Relaxed surfaces of UHf22MgO24N16 (Pm)

Miller indices refer to the conventional cell with roughly a = 10.5 Å, b = 8.1 Å, c = 10.5 Å, beta = 90.1°. A slab's termination, or an adsorbate's site, needn't be the most stable one. Unless it was free, the lattice is the bulk crystal's, which may come from another functional.

A (021) slab (66 Hf, 3 Mg, 48 N, 72 O and 3 U atoms), relaxed in r2SCAN with the first 64 atoms held:
192
Lattice="10.5186 0 0 0.0084 22.536 0 0 0 25.2545" pbc="T T F"
N 1.8 2.664 11.487
N 8.717 2.696 11.492
N 1.818 8.28 11.479
N 8.695 8.324 11.496
N 1.805 13.933 11.485
N 8.721 13.96 11.504
O 1.821 19.57 11.487
N 8.605 19.585 11.493
O 5.259 3.225 11.696
O 5.286 8.904 11.718
O 5.263 14.49 11.705
N 5.31 20.086 11.685
Hf 0.011 3.736 11.895
Hf 0.01 9.371 11.898
Hf 0.015 15.002 11.9
Mg 0.03 20.77 11.948
Hf 3.218 4.22 12.086
Hf 7.284 4.246 12.084
Hf 3.254 9.849 12.081
Hf 7.29 9.869 12.089
Hf 3.222 15.49 12.081
Hf 7.288 15.508 12.1
Hf 3.284 21.146 12.092
U 7.269 21.111 12.079
O 1.404 16.48 12.444
O 9.137 16.476 12.448
O 1.4 5.199 12.479
O 9.133 5.199 12.473
O 1.423 10.821 12.454
O 9.118 10.841 12.462
O 1.481 22.081 12.451
O 9.11 22.156 12.48
O 6.7 6.11 12.723
O 3.893 0.433 12.792
O 6.657 0.498 12.817
O 3.832 6.052 12.801
O 3.864 11.692 12.789
O 6.672 11.706 12.794
O 3.836 17.329 12.775
O 6.705 17.32 12.872
Hf 2.016 1.36 13.148
Hf 8.575 7.035 13.145
Hf 8.522 1.452 13.183
Hf 1.973 7.068 13.164
Hf 2.034 12.664 13.162
Hf 8.496 12.687 13.17
Hf 1.977 18.328 13.185
Hf 8.579 18.291 13.177
Hf 5.23 18.759 13.316
Hf 5.244 1.944 13.372
Hf 5.226 7.476 13.355
Hf 5.26 13.168 13.355
O 0.015 7.99 13.506
O 0.02 19.243 13.548
O 0 2.425 13.556
O 0.012 13.702 13.56
N 3.445 2.963 13.763
N 7.061 2.996 13.775
N 3.418 8.566 13.751
N 7.102 8.62 13.775
N 3.452 14.22 13.758
N 7.064 14.225 13.761
N 3.422 19.834 13.751
N 7.107 19.89 13.769
N 1.822 4.249 7.766
N 8.705 4.246 7.769
O 1.874 9.887 7.841
N 8.566 9.895 7.757
N 1.823 15.507 7.762
N 8.697 15.505 7.772
N 1.817 21.133 7.773
N 8.707 21.148 7.76
O 5.259 4.874 8.029
N 5.301 10.493 8.011
O 5.263 16.142 8.041
O 5.269 21.793 8.045
Hf 0.003 5.161 8.242
U 7.269 11.26 8.196
Hf 0.012 16.413 8.241
Hf 0.009 22.05 8.299
Hf 3.251 5.602 8.414
Hf 7.268 5.597 8.415
Mg 0.068 10.931 8.382
Hf 3.297 11.23 8.447
Hf 3.241 16.858 8.416
Hf 7.273 16.861 8.415
Hf 3.257 22.484 8.419
Hf 7.277 22.505 8.369
O 1.406 1.047 8.706
O 9.106 1.052 8.699
O 1.399 6.702 8.68
O 9.126 6.698 8.68
O 1.467 12.318 8.657
O 9.094 12.325 8.666
O 1.395 17.938 8.742
O 9.136 17.936 8.714
O 3.849 1.932 8.947
O 6.67 1.942 8.926
O 3.83 7.578 8.925
O 3.826 18.83 8.94
O 6.697 18.854 8.881
O 6.694 7.543 8.997
O 3.882 13.196 8.995
O 6.662 13.193 8.972
Hf 2.017 2.871 9.337
Hf 8.503 2.878 9.341
Hf 2.013 14.1 9.328
Hf 1.969 19.793 9.344
Hf 8.562 19.767 9.317
Hf 1.974 8.515 9.366
Hf 8.552 8.503 9.396
Hf 8.533 14.156 9.368
Hf 5.257 3.375 9.529
Hf 5.278 8.987 9.528
Hf 5.24 20.22 9.54
Hf 5.241 14.668 9.56
O 0.006 3.914 9.813
O 10.518 9.444 9.797
O 10.516 15.148 9.804
O 0.011 20.742 9.813
N 7.067 4.447 10.01
N 3.449 4.453 10.015
N 3.443 10.069 10.029
N 7.106 10.095 9.982
N 3.454 15.724 10.019
N 7.076 15.714 10.021
N 3.417 21.324 10.009
N 7.111 21.374 9.997
N 1.809 1.167 15.226
O 1.743 6.82 15.244
N 1.806 12.453 15.229
N 8.721 12.472 15.247
N 1.823 18.066 15.233
N 8.705 1.194 15.251
N 8.689 6.826 15.26
N 8.7 18.093 15.25
N 5.299 7.324 15.438
O 5.26 13.012 15.443
O 5.287 18.672 15.444
O 5.264 1.751 15.455
Mg 0.011 8.156 15.638
Hf 0.008 2.248 15.711
Hf 0.014 13.55 15.718
Hf 0.01 19.17 15.699
Hf 3.238 2.755 15.899
Hf 7.263 2.791 15.938
Hf 3.285 8.427 15.92
U 7.264 8.383 15.904
Hf 3.242 14.035 15.91
Hf 7.28 14.052 15.911
Hf 3.259 19.668 15.9
Hf 7.284 19.663 15.949
O 9.125 3.714 16.211
O 1.414 3.689 16.284
O 1.484 9.355 16.267
O 9.106 9.44 16.306
O 1.418 14.974 16.318
O 9.117 14.984 16.312
O 1.424 20.587 16.31
O 9.119 20.597 16.324
O 3.846 4.581 16.502
O 3.868 15.855 16.545
O 6.672 15.872 16.544
O 3.873 21.487 16.529
O 3.919 10.221 16.556
O 6.67 21.49 16.553
O 6.66 10.27 16.657
Hf 2.012 0.036 16.835
Hf 8.507 0.052 16.846
O 6.719 4.555 16.761
Hf 1.935 5.676 16.837
Hf 2.001 11.286 16.818
Hf 2.021 16.951 16.848
Hf 8.652 5.636 16.857
Hf 8.546 11.367 16.881
Hf 8.521 16.954 16.855
Hf 5.26 0.482 17.011
Hf 5.203 6.07 17.001
Hf 5.248 11.8 17.042
Hf 5.266 17.39 16.996
O 0.006 0.762 17.222
O 0.021 12.067 17.238
O 0.01 17.672 17.217
O 0.034 6.086 17.41
N 3.435 1.383 17.483
N 7.079 1.391 17.496
N 3.392 6.997 17.473
N 7.144 7.09 17.452
N 3.427 12.67 17.487
N 7.08 12.714 17.498
N 3.452 18.299 17.481
N 7.085 18.299 17.507

A (010) slab (44 Hf, 2 Mg, 32 N, 48 O and 2 U atoms), relaxed in r2SCAN with the first 64 atoms held:
128
Lattice="10.5199 0 0 -0.0042 10.5186 0 0 0 29.5711" pbc="T T F"
O 5.737 3.82 11.688
O 7.771 10.506 11.746
O 4.798 1.388 11.782
N 2.11 1.802 11.762
Hf 6.753 1.947 11.751
Hf 3.769 3.236 11.76
N 8.458 3.419 11.772
O 2.676 5.26 11.763
Hf 7.238 5.295 11.79
O 5.71 6.689 11.782
N 8.397 7.104 11.769
Hf 3.744 7.302 11.771
Hf 6.788 8.548 11.757
N 2.075 8.719 11.77
O 4.798 9.12 11.787
Hf 3.222 10.509 11.766
O 2.597 0.001 13.787
O 10.112 1.417 13.787
N 7.358 1.921 13.787
Hf 1.554 1.997 13.787
U 8.992 3.257 13.787
N 3.207 3.459 13.787
O 0.532 3.861 13.787
N 7.893 5.216 13.787
Hf 2.08 5.275 13.787
O 0.462 6.626 13.787
N 3.171 7.075 13.787
Hf 9.029 7.243 13.787
Hf 1.454 8.503 13.787
O 7.339 8.705 13.787
O 10.029 9.045 13.787
Mg 8.624 10.496 13.787
O 4.798 1.388 15.792
N 2.11 1.802 15.812
Hf 6.753 1.947 15.823
Hf 3.769 3.236 15.814
N 8.458 3.419 15.802
O 2.676 5.26 15.81
Hf 7.238 5.295 15.784
O 5.71 6.689 15.792
N 8.397 7.104 15.805
Hf 3.744 7.302 15.802
Hf 6.788 8.548 15.817
N 2.075 8.719 15.804
O 4.798 9.12 15.787
Hf 3.222 10.509 15.808
O 7.771 10.506 15.828
O 5.737 3.82 15.885
O 10.062 1.404 17.824
N 7.366 1.826 17.824
Hf 1.519 2.027 17.824
Hf 9.02 3.232 17.824
N 3.166 3.46 17.824
O 0.467 3.851 17.824
O 7.986 5.236 17.824
Hf 2.033 5.263 17.824
O 0.452 6.659 17.824
N 3.159 7.072 17.824
Hf 8.997 7.268 17.824
Hf 1.492 8.489 17.824
N 7.316 8.703 17.824
O 10.037 9.1 17.824
O 2.603 10.511 17.824
Hf 8.484 10.512 17.824
O 4.842 1.416 7.632
O 5.677 3.835 7.612
O 5.668 6.672 7.649
O 4.832 9.094 7.593
N 2.209 1.794 7.746
N 8.312 3.463 7.729
N 2.196 8.722 7.749
Hf 6.825 2.007 7.823
Hf 3.692 3.245 7.832
O 2.868 5.26 7.754
N 8.301 7.052 7.751
Hf 3.681 7.272 7.832
Hf 6.816 8.502 7.83
Hf 3.262 10.514 7.844
O 7.631 10.517 7.761
Hf 7.245 5.259 7.863
O 10.032 1.403 9.7
N 7.32 1.837 9.743
Hf 1.503 2.002 9.693
Hf 9.024 3.254 9.655
N 3.205 3.441 9.749
O 0.491 3.849 9.702
Hf 2.048 5.26 9.694
O 0.48 6.663 9.716
Hf 9.011 7.258 9.7
Hf 1.486 8.513 9.693
N 7.286 8.692 9.75
O 10.015 9.106 9.707
Hf 8.46 10.517 9.713
O 7.916 5.239 9.777
N 3.199 7.084 9.753
O 2.644 10.514 9.765
O 7.803 0.006 19.811
N 2.056 1.8 19.831
Hf 6.789 1.966 19.848
O 5.74 3.83 19.84
O 2.662 5.265 19.815
N 8.447 7.092 19.817
N 2.052 8.706 19.831
O 4.781 1.397 19.886
Hf 3.776 3.244 19.889
N 8.465 3.401 19.866
Hf 7.298 5.237 19.906
O 5.747 6.684 19.891
Hf 3.78 7.269 19.89
Hf 6.784 8.551 19.874
O 4.781 9.116 19.893
Hf 3.22 10.506 19.883
Hf 1.587 1.959 21.745
Hf 2.032 5.292 21.719
Hf 8.977 7.214 21.723
Hf 1.532 8.501 21.74
Mg 8.721 10.424 21.695
O 2.396 0 21.836
N 3.023 3.442 21.834
O 0.432 6.624 21.761
O 7.52 8.68 21.772
N 7.497 1.938 21.869
N 8.13 5.222 21.852
N 3.06 7.06 21.857
O 10.108 1.406 21.975
U 8.927 3.226 21.977
O 0.389 3.862 22.001
O 10.106 9.006 22.074

A (001) slab (22 Hf, 1 Mg, 16 N, 24 O and 1 U atoms), relaxed in r2SCAN with the first 28 atoms held:
64
Lattice="8.0742 0 0 0 10.5186 0 0 0 25.0287" pbc="T T F"
N 2.018 3.414 10.398
N 6.056 3.414 10.398
Hf 4.037 0.006 10.485
N 2.015 7.098 10.457
N 6.059 7.098 10.457
Mg 0 0.021 10.626
Hf 4.037 3.25 10.998
Hf 0 3.275 11.029
U 0 7.261 10.991
Hf 4.037 7.285 11.019
O 4.037 1.419 12.038
O 0 1.473 12.03
O 0 9.102 12.11
O 4.037 9.114 12.061
O 0 3.893 12.982
O 4.037 3.859 12.972
O 4.037 6.668 12.986
O 0 6.657 13.051
Hf 0 2.016 13.974
Hf 4.037 2.03 14.013
Hf 4.037 8.492 14.037
Hf 0 8.522 14.072
N 2.017 1.8 14.596
N 6.057 1.8 14.596
Hf 0 5.244 14.6
Hf 4.037 5.256 14.552
N 2.025 8.717 14.629
N 6.049 8.717 14.629
O 1.982 3.679 7.724
O 6.093 3.679 7.724
O 2.101 6.81 7.744
O 5.973 6.81 7.744
Hf 2.049 8.408 8.835
Hf 6.025 8.408 8.835
Hf 2.028 2.109 8.88
Hf 6.047 2.109 8.88
Hf 1.989 5.225 8.985
Hf 6.085 5.225 8.985
O 0 1.798 9.339
N 4.037 1.831 9.317
N 0 8.573 9.357
N 4.037 8.664 9.367
O 2.06 10.513 9.719
O 6.014 10.513 9.719
N 0 5.31 9.807
O 4.037 5.272 9.882
O 4.037 0.003 15.221
O 2.024 5.258 15.175
O 6.05 5.258 15.175
O 0 10.509 15.22
N 0 3.442 15.704
N 4.037 3.444 15.685
N 0 7.068 15.737
N 4.037 7.065 15.706
Hf 2.025 0.003 16.013
Hf 6.049 0.003 16.013
Hf 2.017 3.083 16.161
Hf 6.057 3.083 16.161
Hf 2.024 7.432 16.194
Hf 6.05 7.432 16.194
O 2.024 1.525 17.301
O 6.051 1.525 17.301
O 2.029 9.004 17.315
O 6.045 9.004 17.315

A (10-1) slab (44 Hf, 2 Mg, 32 N, 48 O and 2 U atoms), relaxed in r2SCAN with the first 58 atoms held:
128
Lattice="8.0742 0 0 0 14.8794 0 0 0 30.3689" pbc="T T F"
Hf 4.037 9.724 11.899
O 0 11.798 12.046
O 4.037 11.829 12.029
Hf 2.027 7.063 12.106
Hf 6.047 7.063 12.106
N 0 7.617 12.345
N 4.037 7.647 12.373
O 2.005 5.028 12.685
O 6.069 5.028 12.685
Hf 0 13.616 12.99
Hf 4.037 13.656 12.994
O 0 0.965 13.15
N 4.037 0.98 13.168
N 2.018 13.964 13.535
N 6.056 13.964 13.535
Hf 2.03 1.244 13.651
Hf 6.044 1.244 13.651
O 0 9.794 13.951
O 4.037 9.832 14.004
N 2.025 7.222 14.292
N 6.049 7.222 14.292
Hf 0 7.754 14.547
Hf 4.037 7.8 14.551
O 2 3.056 14.653
O 6.074 3.056 14.653
Hf 2.021 5.152 14.785
Hf 6.053 5.152 14.785
O 4.037 12.935 15.147
O 0 5.604 15.222
O 4.037 5.591 15.22
N 0 12.986 15.226
Hf 1.997 13.505 15.633
Hf 6.077 13.505 15.633
O 2.005 0.692 15.728
O 6.069 0.692 15.728
U 0 10.824 15.835
Hf 4.037 10.786 15.832
N 2.015 11.316 16.098
N 6.059 11.316 16.098
O 0 8.731 16.345
O 4.037 8.757 16.389
Hf 2.015 2.516 16.684
Hf 6.059 2.516 16.684
N 2.017 4.698 16.861
N 6.057 4.698 16.861
N 0 2.76 17.249
N 4.037 2.767 17.26
Hf 4.037 4.947 17.436
Hf 0 4.985 17.454
O 2.099 13.524 17.737
O 5.976 13.524 17.737
N 0 11.035 17.935
N 4.037 10.962 17.996
Hf 2.036 11.481 18.344
Hf 6.038 11.481 18.344
O 0 6.743 18.445
O 4.037 6.776 18.401
Mg 0 8.763 18.412
N 0 5.611 7.892
O 4.037 5.71 7.89
O 2.024 8.203 8.225
O 6.05 8.203 8.225
U 0 3.514 8.314
Hf 2.045 6.222 8.35
Hf 6.029 6.222 8.35
Hf 4.037 3.406 8.605
N 2.021 3.944 8.668
N 6.053 3.944 8.668
O 0 1.643 8.77
O 4.037 1.486 8.952
Hf 2.016 9.876 9.342
Hf 6.058 9.876 9.342
N 2.019 11.987 9.31
N 6.055 11.987 9.31
N 0 10.117 9.853
N 4.037 10.126 9.865
Hf 0 12.335 9.999
Hf 4.037 12.303 9.979
O 2.075 6.116 10.317
O 5.999 6.116 10.317
N 0 3.672 10.502
N 4.037 3.586 10.606
Mg 0 1.312 10.837
Hf 1.977 3.998 10.929
Hf 6.097 3.998 10.929
O 4.037 14.174 10.941
Hf 4.037 1.387 10.972
O 0 14.148 10.967
O 2.038 1.921 11.534
O 6.037 1.921 11.534
O 2.022 9.267 11.459
O 6.052 9.267 11.459
Hf 0 9.697 11.874
Hf 4.037 8.876 18.462
O 2.03 9.367 18.944
O 6.044 9.367 18.944
O 2.021 1.829 18.959
O 6.053 1.829 18.959
Hf 0 2.34 19.445
Hf 4.037 2.358 19.459
O 0 4.416 19.529
O 4.037 4.441 19.509
Hf 2.025 14.529 19.506
Hf 6.049 14.529 19.506
N 0 0.12 19.761
N 4.037 0.139 19.778
O 2.001 12.441 20.11
O 6.073 12.441 20.11
Hf 0 6.301 20.402
Hf 4.037 6.34 20.439
O 0 8.512 20.484
N 4.037 8.512 20.542
Hf 2.023 8.784 20.977
Hf 6.052 8.784 20.977
N 2 6.681 21.07
N 6.074 6.681 21.07
O 0 2.191 21.459
O 4.037 2.206 21.47
N 2.021 14.589 21.709
N 6.053 14.589 21.709
Hf 0 0.269 21.803
Hf 4.037 0.282 21.811
O 1.979 10.405 22.147
O 6.095 10.405 22.147
Hf 2.014 12.403 22.092
Hf 6.06 12.403 22.092
O 0 12.845 22.544
O 4.037 12.818 22.53
